Relaxed structures from a DFT study of interstitial H in amorphous In-Ga-Zn oxide (In:Ga:Zn = 1:3:2)

They can include metastable forms and reference structures, such as a clean host or a free molecule. Learned potentials proposed many of the starting structures, and made any amorphous part.

A periodic cell (Ga36HIn12O96Zn24, charge +1), relaxed in r2SCAN:
169
Lattice="12.8426 0 0 0 12.8426 0 0 0 12.8426" pbc="T T T"
In 2.217 3.127 0.141
O 8.339 11.808 0.088
O 7.071 1.375 0.305
Ga 5.941 2.86 0.324
O 4.007 8.646 0.311
Ga 10.137 12.131 0.295
Zn 10.149 7.751 0.395
O 6.369 9.885 0.423
In 8.852 2.611 0.493
Zn 0.11 5.862 0.522
In 3.502 6.521 0.477
Zn 12.043 2.853 0.641
O 7.277 4.081 0.702
O 0.749 12.086 0.714
O 10.433 3.851 0.885
O 1.584 6.964 1.146
O 2.24 1.302 1.231
O 4.406 2.998 1.279
O 0.685 4.105 1.31
In 7.301 6.099 1.346
O 9.747 9.412 1.297
In 4.442 10.525 1.302
Ga 7.163 12.665 1.346
O 11.334 6.556 1.35
Zn 0.746 8.569 1.428
Zn 7.819 9.537 1.71
O 5.35 12.499 1.899
Zn 4.094 1.183 2.02
O 10.802 11.995 1.981
Ga 10.509 5.144 2.207
O 4.246 5.785 2.267
O 8.937 1.496 2.439
O 7.026 7.845 2.366
Ga 1.059 11.323 2.369
O 12.685 9.885 2.472
Ga 10.865 10.16 2.496
O 2.624 10.388 2.506
O 11.912 1.949 2.65
Zn 1.022 1.613 2.725
O 7.772 11.494 2.676
O 8.801 5.488 2.755
Ga 10.597 0.738 2.937
Zn 5.115 4.042 2.896
Zn 0.65 4.809 3.107
O 6.311 2.44 3.332
O 5.122 9.781 3.289
O 1.113 12.671 3.611
O 11.534 4.725 3.737
Zn 6.022 11.443 3.696
O 3.487 1.686 3.85
Ga 3.331 6.138 3.784
Ga 8.066 2.194 3.931
O 1.509 6.332 3.901
Zn 5.907 7.977 3.864
O 1.125 3.119 4.046
O 6.321 5.249 4.217
O 10.159 10.065 4.173
Zn 8.915 11.602 4.376
Zn 12.034 2.947 4.506
O 3.778 4.464 4.544
Ga 8.149 5.196 4.482
In 3.367 9.777 4.466
O 10.236 0.208 4.624
Ga 2.591 0.131 4.684
O 4.01 7.597 4.711
O 4.426 12.27 4.703
In 5.426 1.288 4.883
O 8.893 3.534 4.889
O 11.826 7.552 4.897
Ga 2.669 3.037 5.138
Ga 0.792 7.524 5.109
Zn 10.971 5.843 5.287
O 1.526 9.16 5.34
O 7.219 11.401 5.317
O 7.524 1.322 5.512
Ga 10.874 9.006 5.464
O 9.107 6.338 5.574
O 6.907 8.297 5.56
Ga 5.406 4.594 5.74
O 2.42 11.453 5.853
O 2.283 1.351 6.052
O 4.905 2.827 6.22
Ga 6.506 9.943 6.216
Zn 11.144 0.261 6.331
H 1.679 5.626 6.25
O 4.664 10.013 6.258
O 12.022 2.225 6.418
Ga 0.816 10.716 6.482
O 1.466 6.512 6.622
Zn 3.712 7.357 6.624
Ga 8.308 7.644 6.576
O 12.009 9.835 6.633
Ga 4.135 11.741 6.741
Zn 8.082 2.991 6.769
O 1.874 3.763 6.785
O 7.002 4.619 6.806
O 11.882 5.069 6.791
O 9.61 8.909 6.817
O 5.383 0.252 7.008
O 4.525 5.641 7.018
O 12.807 12.37 7.056
Ga 1.046 2.082 7.183
In 7.589 12.68 7.151
O 9.627 12.322 7.296
Ga 11.262 3.528 7.576
Zn 10.165 10.581 7.744
Ga 5.307 1.918 7.841
O 7.176 10.582 7.805
O 9.527 3.413 8.086
Zn 3.295 4.46 8.111
Ga 0.335 5.559 8.069
O 7.138 1.821 8.233
O 7.492 7.51 8.245
O 3.674 8.237 8.287
O 1.188 10.132 8.281
In 6.327 5.769 8.367
Zn 12.482 8.908 8.397
O 3.641 11.556 8.519
Ga 2.928 9.874 8.726
O 1.077 1.48 8.906
O 4.144 2.873 8.871
O 12.367 7.077 8.877
O 12.336 3.849 9.049
O 1.855 5.3 9.093
In 0.099 12.334 9.129
O 11.425 10.358 9.289
In 7.072 9.283 9.389
Ga 9.067 4.088 9.74
O 4.726 5.798 9.694
O 11.504 1.063 9.836
O 7.477 5.068 10.044
Ga 4.183 7.578 9.953
Ga 0 2.408 10.133
O 5.337 0.734 10.161
Zn 7.165 1.487 10.21
O 8.551 0.053 10.284
O 10.07 5.535 10.318
O 3.528 9.744 10.448
Ga 11.583 6.565 10.481
O 8.762 9.909 10.536
O 6.313 10.91 10.549
Ga 4.255 2.163 10.558
O 5.869 8.111 10.62
In 4.438 11.705 10.552
Ga 9.968 1.119 10.768
Ga 1.843 5.727 10.844
Ga 10.553 9.736 10.79
O 8.869 2.663 10.917
O 1.046 12.088 10.967
Zn 8.501 6.396 11.074
O 2.801 7.277 11.145
Zn 5.679 5.122 11.243
Ga 7.889 11.436 11.195
O 5.561 3.194 11.393
O 0.106 5.817 11.436
O 10.884 8.041 11.358
O 2.85 1.636 11.544
O 0.302 2.581 11.912
Zn 2.496 9.113 11.917
O 11.126 11.079 11.982
O 2.909 4.824 12.072
Ga 0.138 11.033 12.179
O 0.713 9.352 12.448
Ga 2.143 0.127 12.493
Ga 5.792 8.345 12.477
O 3.572 11.764 12.504
O 10.3 1.067 12.626
O 5.633 6.433 12.73
O 8.344 7.188 12.703

A periodic cell (Ga36HIn12O96Zn24, charge +1), relaxed in HSE06:
169
Lattice="12.8426 0 0 0 12.8426 0 0 0 12.8426" pbc="T T T"
In 2.2 3.133 0.123
O 8.319 11.795 0.07
O 7.076 1.377 0.345
Ga 5.948 2.862 0.332
O 3.991 8.642 0.304
Ga 10.113 12.124 0.293
Zn 10.161 7.751 0.405
O 6.344 9.871 0.435
In 8.848 2.603 0.528
Zn 0.122 5.878 0.525
In 3.502 6.519 0.491
Zn 12.046 2.874 0.648
O 7.282 4.081 0.71
O 0.767 12.09 0.707
O 10.423 3.841 0.895
O 1.593 6.983 1.142
O 2.237 1.321 1.214
O 4.419 2.997 1.287
O 0.688 4.112 1.311
In 7.313 6.101 1.339
O 9.749 9.412 1.303
In 4.423 10.514 1.297
Ga 7.121 12.628 1.317
O 11.333 6.538 1.353
Zn 0.783 8.607 1.417
Zn 7.815 9.518 1.701
O 5.321 12.48 1.879
Zn 4.087 1.194 2.023
O 10.781 11.999 1.975
Ga 10.503 5.138 2.209
O 4.237 5.787 2.275
O 7.028 7.829 2.371
Ga 1.066 11.33 2.363
O 8.964 1.535 2.467
O 12.684 9.906 2.459
Ga 10.867 10.169 2.491
O 2.612 10.365 2.496
Zn 1.034 1.616 2.725
O 11.923 1.938 2.659
O 7.752 11.503 2.664
O 8.796 5.483 2.757
Ga 10.6 0.739 2.94
Zn 5.105 4.037 2.908
Zn 0.641 4.809 3.115
O 6.305 2.428 3.345
O 5.098 9.78 3.285
O 1.139 12.672 3.597
O 11.524 4.725 3.741
Zn 6.009 11.435 3.69
Ga 3.332 6.135 3.793
O 3.482 1.691 3.857
Ga 8.055 2.194 3.94
O 1.513 6.332 3.903
Zn 5.905 7.987 3.862
O 1.124 3.124 4.047
O 6.319 5.233 4.238
O 10.167 10.058 4.164
Zn 8.913 11.593 4.358
Zn 12.039 2.945 4.501
Ga 8.145 5.193 4.479
In 3.357 9.766 4.463
O 10.248 0.188 4.618
O 3.776 4.464 4.554
Ga 2.595 0.136 4.69
O 4.004 7.594 4.716
O 4.428 12.29 4.703
In 5.421 1.295 4.887
O 8.869 3.533 4.9
O 11.834 7.555 4.912
Ga 2.662 3.039 5.134
Ga 0.799 7.522 5.109
Zn 10.967 5.853 5.294
O 1.526 9.16 5.328
O 7.218 11.391 5.307
O 7.514 1.31 5.509
Ga 10.883 9.013 5.461
O 9.094 6.332 5.579
O 6.91 8.307 5.556
Ga 5.406 4.588 5.755
O 2.418 11.457 5.849
O 2.264 1.356 6.046
O 4.906 2.821 6.219
Ga 6.495 9.944 6.21
O 4.657 10.024 6.235
Zn 11.136 0.255 6.336
H 1.682 5.624 6.263
O 12.022 2.231 6.426
Ga 0.824 10.712 6.497
O 1.467 6.509 6.622
Zn 3.716 7.338 6.631
Ga 8.309 7.654 6.567
O 12.014 9.838 6.63
Ga 4.133 11.742 6.736
Zn 8.085 2.992 6.777
O 1.879 3.764 6.782
O 6.986 4.601 6.835
O 11.884 5.075 6.796
O 9.614 8.911 6.804
O 5.379 0.248 7.007
O 4.529 5.63 7.031
O 12.794 12.352 7.086
In 7.585 12.668 7.124
Ga 1.042 2.098 7.179
O 9.613 12.311 7.29
Ga 11.263 3.538 7.577
Zn 10.184 10.579 7.746
Ga 5.314 1.915 7.83
O 7.146 10.582 7.801
O 9.535 3.418 8.093
Zn 3.296 4.44 8.118
Ga 0.334 5.562 8.075
O 7.138 1.795 8.222
O 7.482 7.518 8.23
O 3.72 8.245 8.284
O 1.216 10.092 8.261
In 6.342 5.771 8.372
Zn 12.494 8.911 8.4
O 3.658 11.548 8.516
Ga 2.95 9.868 8.718
O 1.059 1.5 8.899
O 4.159 2.852 8.878
O 12.369 7.075 8.88
O 12.338 3.859 9.044
O 1.855 5.292 9.097
In 0.089 12.376 9.14
O 11.431 10.349 9.295
In 7.069 9.284 9.377
Ga 9.073 4.088 9.746
O 4.755 5.8 9.694
O 11.503 1.08 9.856
Ga 4.2 7.569 9.944
O 7.494 5.08 10.044
Ga 12.836 2.428 10.132
O 5.348 0.722 10.205
Zn 7.179 1.461 10.185
O 8.57 0.047 10.289
O 10.087 5.524 10.319
O 3.528 9.755 10.442
Ga 11.588 6.568 10.481
O 8.767 9.905 10.507
O 6.321 10.902 10.542
In 4.451 11.693 10.549
Ga 4.268 2.154 10.567
O 5.87 8.124 10.617
Ga 9.965 1.13 10.781
Ga 1.847 5.736 10.843
Ga 10.555 9.735 10.789
O 8.864 2.66 10.908
O 1.022 12.104 10.962
Zn 8.532 6.396 11.075
O 2.814 7.276 11.123
Zn 5.696 5.124 11.247
Ga 7.9 11.427 11.171
O 5.544 3.202 11.414
O 0.116 5.843 11.437
O 10.876 8.04 11.352
O 2.843 1.646 11.537
O 0.295 2.611 11.905
Zn 2.49 9.101 11.891
O 11.118 11.078 11.986
O 2.889 4.841 12.092
Ga 0.131 11.05 12.178
O 0.717 9.375 12.437
Ga 2.154 0.132 12.486
Ga 5.766 8.347 12.469
O 3.573 11.766 12.488
O 10.271 1.059 12.633
O 5.631 6.443 12.735
O 8.366 7.162 12.714

A periodic cell (Ga36HIn12O96Zn24, charge +1), relaxed in r2SCAN:
169
Lattice="12.8426 0 0 0 12.8426 0 0 0 12.8426" pbc="T T T"
In 2.195 3.131 0.154
O 7.106 1.377 0.294
Ga 5.974 2.862 0.337
Zn 10.156 7.752 0.344
O 3.975 8.62 0.348
Ga 10.11 12.09 0.274
O 6.338 9.884 0.386
In 8.892 2.607 0.474
Zn 0.059 5.85 0.466
In 3.467 6.483 0.471
Zn 12.055 2.833 0.749
O 7.319 4.084 0.655
O 0.746 12.081 0.759
O 10.45 3.862 0.912
O 1.538 6.945 1.104
O 4.408 2.994 1.238
O 2.219 1.325 1.254
O 0.671 4.13 1.323
In 7.316 6.101 1.315
O 11.328 6.59 1.346
O 9.746 9.42 1.256
In 4.442 10.533 1.293
Ga 7.154 12.63 1.273
Zn 0.669 8.517 1.467
Zn 7.799 9.531 1.68
O 5.369 12.521 1.891
Zn 4.085 1.182 2.013
O 10.765 11.996 1.97
Ga 10.495 5.185 2.216
O 4.17 5.777 2.281
O 6.985 7.85 2.309
O 8.949 1.524 2.448
Ga 1.076 11.335 2.43
O 12.679 9.902 2.478
Ga 10.851 10.153 2.486
O 2.677 10.467 2.526
O 7.775 11.485 2.617
O 11.917 1.947 2.702
O 8.787 5.536 2.749
Zn 1.06 1.673 2.802
Zn 5.027 4.069 2.892
Ga 10.59 0.735 2.954
Zn 0.634 4.929 3.097
O 6.285 2.533 3.314
O 5.203 9.813 3.273
O 11.525 4.807 3.742
Zn 6.017 11.525 3.677
O 1.119 12.7 3.668
O 3.463 1.731 3.817
Ga 3.303 6.2 3.821
Ga 8.041 2.261 3.893
O 1.488 6.46 3.885
Zn 5.938 7.936 3.871
O 1.074 3.231 4.067
O 10.109 10.047 4.149
O 6.308 5.356 4.209
Zn 8.887 11.588 4.307
In 3.47 9.788 4.436
Zn 11.985 3.036 4.516
Ga 8.143 5.253 4.49
O 10.217 0.16 4.63
O 3.753 4.511 4.569
Ga 2.632 0.235 4.691
O 4.04 7.638 4.732
O 4.449 12.34 4.724
O 8.896 3.582 4.837
In 5.371 1.413 4.873
O 11.849 7.661 4.958
Ga 0.834 7.686 5.117
O 1.533 9.397 5.13
Ga 2.47 3.304 5.311
Zn 11.033 5.93 5.334
O 7.22 11.48 5.306
O 7.485 1.413 5.494
O 7.008 8.367 5.508
Ga 10.902 9.135 5.505
O 9.147 6.365 5.579
Ga 5.391 4.678 5.728
O 2.199 1.531 6.038
O 2.432 11.676 5.991
Ga 6.549 9.986 6.176
O 4.709 10.079 6.246
O 4.891 2.91 6.271
Zn 10.986 0.215 6.385
O 11.926 2.206 6.411
Ga 0.922 10.727 6.419
Ga 8.358 7.679 6.57
O 12.084 10.023 6.563
Zn 8.108 3.063 6.731
O 7.028 4.681 6.738
O 1.541 7.073 6.695
Zn 3.51 7.308 6.684
O 12.004 5.06 6.763
Ga 4.167 11.777 6.784
O 1.853 4.117 6.852
O 9.68 8.921 6.886
O 5.386 0.308 7.046
O 4.571 5.711 7.048
Ga 0.72 1.462 7.063
In 7.551 12.792 7.109
O 12.809 12.57 7.172
O 9.545 12.345 7.41
Ga 11.357 3.595 7.644
Ga 0.75 5.655 7.613
O 7.325 10.551 7.775
Ga 5.283 1.983 7.859
O 9.558 3.472 7.997
Zn 9.611 10.539 8.015
Zn 3.352 4.486 8.155
O 7.504 7.531 8.226
Zn 12.447 8.869 8.206
O 7.103 1.935 8.258
In 6.374 5.777 8.346
O 3.787 8.312 8.333
O 1.184 10.197 8.271
O 3.708 11.544 8.562
O 12.446 7.071 8.732
Ga 2.924 9.89 8.798
O 1.184 1.59 8.908
O 3.962 2.732 8.903
H 2.109 1.902 8.979
O 1.882 5.359 9.074
O 11.377 10.307 9.22
In 12.764 11.963 9.221
O 12.103 3.663 9.29
In 6.96 9.251 9.359
Ga 9.134 4.089 9.678
O 4.765 5.71 9.689
O 11.574 0.856 9.863
Ga 4.173 7.465 9.928
O 7.518 5.06 10.022
O 8.534 0.094 10.218
Zn 7.176 1.569 10.226
O 10.085 5.575 10.195
O 5.38 0.72 10.26
Ga 12.757 2.297 10.257
Ga 11.641 6.547 10.285
O 8.817 9.995 10.263
O 3.411 9.846 10.546
O 6.304 10.885 10.509
Ga 4.289 2.141 10.631
O 5.808 8.09 10.63
In 4.43 11.714 10.617
Ga 9.988 1.089 10.729
Ga 1.79 5.729 10.816
Ga 10.566 9.686 10.766
O 8.95 2.669 10.87
Zn 8.59 6.417 11.026
O 1.012 12.043 10.994
O 2.805 7.256 11.137
Ga 7.899 11.452 11.077
Zn 5.79 5.12 11.241
O 10.852 7.983 11.27
O 5.617 3.185 11.383
O 0.064 5.821 11.395
O 2.801 1.635 11.514
O 0.282 2.427 12.02
O 2.854 4.81 12.049
Zn 2.444 9.046 11.957
O 11.119 11.049 11.951
Ga 0.133 11.005 12.252
Ga 2.109 0.144 12.53
Ga 5.742 8.321 12.494
O 0.658 9.309 12.485
O 10.274 1.026 12.593
O 3.587 11.846 12.566
O 5.614 6.405 12.735
O 8.342 7.193 12.656
O 8.318 11.762 12.839

A periodic cell (Ga36HIn12O96Zn24, charge +1), relaxed in HSE06:
169
Lattice="12.8426 0 0 0 12.8426 0 0 0 12.8426" pbc="T T T"
In 2.175 3.131 0.135
O 7.111 1.377 0.33
Ga 5.98 2.862 0.34
Zn 10.166 7.754 0.35
O 3.963 8.615 0.343
Ga 10.092 12.089 0.276
O 6.321 9.867 0.395
In 8.886 2.6 0.507
Zn 0.067 5.858 0.463
In 3.465 6.48 0.479
O 7.322 4.083 0.659
Zn 12.056 2.843 0.756
O 0.771 12.078 0.754
O 10.44 3.849 0.927
O 1.544 6.959 1.094
O 2.217 1.339 1.237
O 4.42 2.99 1.24
O 0.671 4.135 1.322
In 7.331 6.102 1.302
O 11.325 6.572 1.344
O 9.753 9.419 1.267
In 4.434 10.524 1.287
Ga 7.126 12.604 1.255
Zn 0.689 8.541 1.449
Zn 7.796 9.515 1.676
O 5.35 12.502 1.877
Zn 4.08 1.19 2.011
O 10.751 12.001 1.967
Ga 10.49 5.179 2.219
O 4.156 5.775 2.283
O 6.997 7.83 2.312
Ga 1.089 11.336 2.425
O 8.968 1.553 2.474
O 12.683 9.918 2.471
Ga 10.857 10.162 2.485
O 2.677 10.447 2.52
O 7.763 11.491 2.608
O 11.927 1.934 2.713
O 8.782 5.528 2.748
Zn 1.074 1.674 2.805
Zn 5.009 4.062 2.897
Ga 10.591 0.736 2.96
Zn 0.623 4.933 3.1
O 6.277 2.53 3.324
O 5.196 9.805 3.263
O 11.515 4.807 3.748
Zn 6.006 11.517 3.672
O 1.145 12.697 3.656
O 3.458 1.728 3.817
Ga 3.302 6.194 3.824
Ga 8.027 2.265 3.9
O 1.491 6.466 3.884
Zn 5.948 7.928 3.871
O 1.076 3.241 4.064
O 10.125 10.047 4.148
O 6.305 5.355 4.23
Zn 8.884 11.579 4.295
In 3.477 9.759 4.418
Zn 11.993 3.034 4.511
Ga 8.138 5.258 4.485
O 10.222 0.146 4.627
O 3.748 4.511 4.576
Ga 2.634 0.241 4.7
O 4.038 7.63 4.729
O 4.449 12.357 4.73
O 8.867 3.586 4.847
In 5.36 1.423 4.869
O 11.858 7.667 4.975
Ga 0.842 7.686 5.12
O 1.555 9.393 5.137
Ga 2.456 3.316 5.314
Zn 11.031 5.938 5.345
O 7.217 11.466 5.298
O 7.469 1.403 5.485
O 7.008 8.372 5.511
Ga 10.912 9.143 5.508
O 9.136 6.366 5.582
Ga 5.389 4.678 5.74
O 2.176 1.545 6.029
O 2.423 11.702 6.01
Ga 6.536 9.984 6.172
O 4.699 10.085 6.218
O 4.893 2.905 6.266
Zn 10.972 0.21 6.39
O 11.927 2.212 6.416
Ga 0.942 10.713 6.426
Ga 8.36 7.689 6.567
O 12.103 10.021 6.557
Zn 8.107 3.07 6.738
O 1.544 7.07 6.692
Zn 3.512 7.298 6.691
O 7.011 4.672 6.764
O 12.005 5.067 6.777
Ga 4.165 11.775 6.776
O 1.857 4.133 6.85
O 9.68 8.931 6.878
O 5.385 0.302 7.048
Ga 0.71 1.453 7.066
O 4.573 5.705 7.059
In 7.538 12.786 7.077
O 12.794 12.576 7.196
O 9.517 12.339 7.4
Ga 11.358 3.599 7.646
Ga 0.755 5.659 7.615
Ga 5.287 1.98 7.844
O 7.298 10.542 7.771
O 9.562 3.483 7.999
Zn 9.591 10.541 8.026
O 7.1 1.914 8.243
Zn 3.349 4.475 8.158
O 7.497 7.537 8.219
Zn 12.458 8.881 8.214
O 3.793 8.315 8.335
O 1.199 10.199 8.271
In 6.384 5.781 8.35
O 3.737 11.528 8.559
O 12.451 7.081 8.736
Ga 2.935 9.892 8.798
O 1.182 1.602 8.903
O 3.981 2.72 8.905
H 2.104 1.906 8.979
O 1.878 5.347 9.08
O 11.388 10.317 9.228
In 12.755 11.968 9.225
O 12.093 3.645 9.29
In 6.959 9.251 9.353
Ga 9.146 4.093 9.68
O 4.786 5.72 9.687
O 11.574 0.85 9.888
Ga 4.183 7.463 9.921
O 7.531 5.069 10.019
O 8.55 0.09 10.227
Zn 7.189 1.55 10.198
O 10.1 5.575 10.191
O 8.827 10.002 10.233
O 5.39 0.709 10.295
Ga 12.755 2.292 10.256
Ga 11.645 6.558 10.284
O 3.408 9.857 10.542
O 6.315 10.875 10.51
Ga 4.3 2.131 10.633
O 5.806 8.104 10.626
In 4.447 11.702 10.612
Ga 9.987 1.098 10.742
Ga 1.792 5.736 10.815
Ga 10.571 9.695 10.765
O 8.95 2.669 10.858
Zn 8.61 6.415 11.022
O 0.996 12.053 10.988
O 2.816 7.253 11.122
Ga 7.908 11.448 11.062
Zn 5.799 5.119 11.24
O 10.847 7.993 11.262
O 5.602 3.189 11.398
O 0.071 5.846 11.391
O 2.804 1.639 11.51
Zn 2.44 9.034 11.938
O 0.277 2.445 12.014
O 11.113 11.05 11.962
O 2.833 4.822 12.067
Ga 0.129 11.022 12.252
Ga 2.126 0.144 12.524
Ga 5.72 8.32 12.487
O 0.66 9.33 12.475
O 10.248 1.022 12.602
O 3.595 11.842 12.551
O 5.614 6.413 12.736
O 8.364 7.17 12.66
O 8.305 11.752 12.827

A periodic cell (Ga36HIn12O96Zn24, charge +1), relaxed in r2SCAN:
169
Lattice="12.8426 0 0 0 12.8426 0 0 0 12.8426" pbc="T T T"
O 8.305 11.769 0.027
In 2.24 3.115 0.17
O 7.103 1.377 0.323
Ga 5.972 2.86 0.33
O 3.974 8.61 0.301
Ga 10.094 12.107 0.301
Zn 10.138 7.746 0.383
O 6.344 9.865 0.424
In 8.89 2.618 0.509
Zn 0.066 5.799 0.474
In 3.462 6.491 0.481
Zn 12.067 2.793 0.747
O 7.315 4.08 0.679
O 0.761 12.064 0.764
O 10.477 3.849 0.93
O 1.528 6.933 1.071
O 2.263 1.283 1.245
O 4.411 3.001 1.247
O 0.696 4.101 1.32
In 7.322 6.084 1.337
O 9.727 9.401 1.292
In 4.441 10.505 1.303
Ga 7.139 12.621 1.29
O 11.336 6.563 1.352
Zn 0.632 8.496 1.389
Zn 7.798 9.514 1.717
O 5.354 12.486 1.87
Zn 4.117 1.171 1.994
O 10.759 11.983 1.989
Ga 10.528 5.154 2.248
O 4.165 5.759 2.29
O 6.997 7.821 2.347
O 12.666 9.859 2.442
Ga 1.088 11.262 2.404
O 8.985 1.554 2.469
Ga 10.847 10.142 2.497
O 2.695 10.418 2.526
O 7.782 11.493 2.644
O 11.954 1.911 2.679
Zn 1.07 1.564 2.765
O 8.811 5.506 2.773
Zn 5.056 4.058 2.903
Ga 10.607 0.73 2.954
Zn 0.681 4.818 3.126
O 6.325 2.533 3.314
O 5.184 9.76 3.302
O 1.16 12.618 3.647
Zn 6.061 11.439 3.697
O 3.516 1.69 3.815
O 11.559 4.729 3.782
Ga 3.302 6.148 3.84
Ga 8.078 2.27 3.917
O 1.486 6.389 3.883
Zn 5.941 7.921 3.909
O 1.145 3.104 4.045
O 6.304 5.344 4.25
O 10.117 10.025 4.165
Zn 8.938 11.607 4.335
Zn 12.073 2.935 4.529
Ga 8.14 5.253 4.505
In 3.451 9.754 4.488
Ga 2.7 0.089 4.636
O 10.264 0.177 4.636
O 3.752 4.456 4.575
O 4.541 12.306 4.7
O 4.029 7.588 4.765
In 5.449 1.352 4.854
O 8.889 3.593 4.904
O 11.826 7.581 4.974
Ga 0.813 7.643 5.067
O 1.462 9.345 5.068
Ga 2.639 3.015 5.201
Zn 11.026 5.847 5.346
O 7.283 11.454 5.327
O 7.531 1.386 5.483
O 7.051 8.336 5.525
Ga 10.89 9.069 5.503
O 9.154 6.317 5.626
Ga 5.378 4.628 5.752
O 2.562 11.434 5.858
O 2.393 1.258 6.031
O 4.912 2.842 6.223
Ga 6.636 9.964 6.211
O 4.809 10.055 6.281
Zn 11.149 0.209 6.352
O 12.023 2.22 6.434
Ga 0.882 10.79 6.351
O 12.062 9.992 6.535
Ga 8.363 7.628 6.622
O 1.53 7.014 6.665
Zn 3.522 7.254 6.682
Zn 8.142 3.09 6.779
O 1.792 3.537 6.846
O 6.985 4.67 6.809
Ga 4.232 11.758 6.765
O 11.973 5.142 6.927
O 9.703 8.862 6.919
O 0.095 12.519 6.969
O 5.461 0.276 7.056
O 4.441 5.579 7.073
In 7.632 12.795 7.112
Ga 1.033 1.742 7.164
O 9.635 12.38 7.358
Ga 11.412 3.545 7.619
Ga 5.336 1.967 7.842
Ga 0.507 6.043 7.792
O 7.45 10.535 7.796
Zn 9.702 10.572 7.924
Zn 3.141 4.335 8.031
O 9.647 3.454 8.074
O 7.169 1.935 8.237
Zn 12.392 9.049 8.248
O 1.187 10.24 8.231
O 7.464 7.494 8.251
O 3.74 8.288 8.287
In 6.259 5.764 8.384
O 3.697 11.549 8.528
Ga 2.92 9.893 8.719
O 1.117 1.261 8.949
O 4.156 2.89 8.89
O 12.398 7.259 8.869
O 1.611 5.175 9.047
In 0.083 12.126 9.083
H 0.309 4.101 9.227
O 11.37 10.437 9.24
O 12.342 3.525 9.279
In 7.031 9.253 9.38
Ga 9.098 4.11 9.71
O 4.693 5.822 9.74
O 11.501 0.85 9.892
O 7.482 5.058 10.024
Ga 4.168 7.614 9.965
O 8.498 0.105 10.247
O 5.356 0.732 10.182
Zn 7.152 1.581 10.22
O 10.081 5.6 10.221
Ga 0.083 1.991 10.304
Ga 11.587 6.64 10.421
O 8.797 9.975 10.39
O 3.48 9.754 10.46
O 6.3 10.893 10.497
Ga 4.262 2.154 10.565
In 4.427 11.71 10.565
O 5.857 8.107 10.651
Ga 9.949 1.101 10.764
Ga 1.801 5.729 10.799
Ga 10.573 9.768 10.774
O 8.925 2.693 10.901
Zn 8.505 6.407 11.029
O 1.01 12.097 11.002
O 2.728 7.281 11.077
Ga 7.878 11.459 11.111
Zn 5.682 5.113 11.246
O 10.86 8.071 11.342
O 5.601 3.175 11.386
O 0.055 5.798 11.379
O 2.843 1.637 11.54
Zn 2.451 9.093 11.922
O 0.32 2.386 12.044
O 2.856 4.814 12.029
O 11.112 11.072 12.003
Ga 0.123 11.041 12.226
O 0.665 9.34 12.435
Ga 2.132 0.118 12.514
Ga 5.77 8.308 12.51
O 3.575 11.769 12.509
O 10.258 1.042 12.627
O 8.34 7.173 12.673
O 5.608 6.398 12.755
